Relaxed crystal structures

SrAs2P (P-1), relaxed in r2SCAN:
{"group": "P-1", "cell": {"a": 6.076, "b": 6.102, "c": 5.873, "alpha": 107.69, "beta": 107.73, "gamma": 77.32}, "sites": [["Sr", "2i", 0.1605, 0.1614, 0.3389], ["P", "2i", 0.9098, 0.3853, 0.8222], ["As", "2i", 0.3745, 0.9032, 0.8046], ["As", "2i", 0.511, 0.4926, 0.7897]]}

SrAsP2 (C2/m), relaxed in r2SCAN:
{"group": "C2/m", "cell": {"a": 9.351, "b": 7.481, "c": 5.804, "beta": 113.04}, "sites": [["Sr", "4i", 0.1573, 0, 0.3426], ["As", "4i", 0.4945, 0, 0.2108], ["P", "8j", 0.1474, 0.2391, 0.8195]]}

Sr3AsP (P21/c), relaxed in r2SCAN:
{"group": "P2_1/c", "cell": {"a": 8.892, "b": 8.409, "c": 8.635, "beta": 98.05}, "sites": [["Sr", "4e", 0.0607, 0.0089, 0.2247], ["Sr", "4e", 0.2787, 0.113, 0.5867], ["Sr", "4e", 0.3748, 0.6947, 0.5012], ["As", "4e", 0.4177, 0.0754, 0.263], ["P", "4e", 0.0543, 0.7206, 0.0106]]}

Sr3AsP (Pnma), relaxed in r2SCAN:
{"group": "Pnma", "cell": {"a": 8.09, "b": 4.507, "c": 17.102}, "sites": [["P", "4c", 0.7685, 0.25, 0.5446], ["As", "4c", 0.6534, 0.25, 0.3018], ["Sr", "4c", 0.0197, 0.25, 0.3963], ["Sr", "4c", 0.1439, 0.25, 0.7845], ["Sr", "4c", 0.3689, 0.25, 0.5612]]}
